Ni5TlP (P4/mmm)

This crystal was built from Ni5InP (P4/mmm; itself a constructed crystal) by replacing In by Tl.

How was it computed?
We optimised the atoms and lattice with plane-wave r2SCAN in our DFT code, keeping the symmetry. For comparison we relaxed it with the hybrid HSE06 (our DFT code), PBEsol (our DFT code) and the hybrid HSE12s+SOC (our DFT code).

Computing times, on virtual CPUs of a shared Intel Xeon server
Method | k-points | One run
r2SCAN (our DFT code) | 11×11×6 | 91 s on 1 CPU
r2SCAN (VASP) | 11×11×6 | not given
PBEsol (our DFT code) | 11×11×6 | 62 s on 1 CPU
OFR2 (VASP) | 11×11×6 | not given
r2SCAN+rVV10 (our DFT code) | 11×11×6 | 55 s on 1 CPU
HSE06 (our DFT code) | 9×9×5 | 58 s on 6 CPUs
HSE12s+SOC (our DFT code) | 9×9×5 | 3.1 min on 16 CPUs
PBEsol+DMFT (w2dynamics) | 14×14×8 | not given
One run is the wall time to compute the 7-atom cell from scratch, at fixed geometry with those k-points, plus any analysis of its bands, orbitals and charges, which differs between methods. DMFT's k-points and times are for primitive cells, which can have fewer atoms, and one run covers its bands and all the iterations of its loop.

The properties listed below are for a state with no moment on Ni. The formation energy's elemental references include orthorhombic P. HSE06 tends to make a metal's bands too wide and its moments too large, so a GGA is often nearer to measurement. HSE12s+SOC tends to make a metal's bands too wide and its moments too large, so a GGA is often nearer to measurement. HSE12s is a refit of the screened hybrid HSE06, with more exact exchange of half the range. The density of states is a broadened average over interpolated bands, and can be 20% or more from the value at the Fermi level itself.

Where are the atoms?
data_Ni5TlP
_symmetry_space_group_name_H-M 'P4/mmm'
_symmetry_Int_Tables_number 123
_cell_length_a 3.674
_cell_length_b 3.674
_cell_length_c 6.444
_cell_angle_alpha 90
_cell_angle_beta 90
_cell_angle_gamma 90
loop_
_atom_site_label
_atom_site_fract_x
_atom_site_fract_y
_atom_site_fract_z
P1 0 0 0.5
Ni1 0 0 0
Ni2 0 0.5 0.3045
Tl1 0.5 0.5 0

What does the calculation predict?
Property | r2SCAN | HSE06 | PBEsol | HSE12s+SOC
Formation energy (eV/atom) | −0.156 | −0.209 | −0.215 | n/a
Volume per atom (Å³) | 12.43 | 12.38 | 12.29 | 12.24
Bulk modulus (GPa) | 183 | n/a | 189 | n/a
Density of states at E_F (states/eV per atom) | 0.23 | 0.13 | 0.26 | 0.14
Shear modulus (GPa) | 74 | n/a | 75 | n/a
Debye temperature from elasticity (K) | 389 | n/a | 392 | n/a
Highest phonon at Γ (cm⁻¹) | n/a | n/a | 389 | n/a

It has no band gap in r2SCAN, and the states at the Fermi level are mainly Ni d. It has none in HSE06 or HSE12s+SOC either. The machine-learned potential SevenNet-l3i5 disagrees on the shear modulus, giving 46 GPa. Dynamical mean-field theory (PBEsol+DMFT in w2dynamics; U = 8.5 eV and J = 0.93 eV on Ni d; a static U of 2 eV on P p) describes the paramagnet at 600 K. Such results depend on U and J, and some true Mott insulators stay metals. The paramagnet is a Fermi liquid. It has a mass enhancement of 1.4 and no large unscreened d moment.

What is known of its stability?
At 0 K, PBEsol finds no imaginary vibration at the zone centre.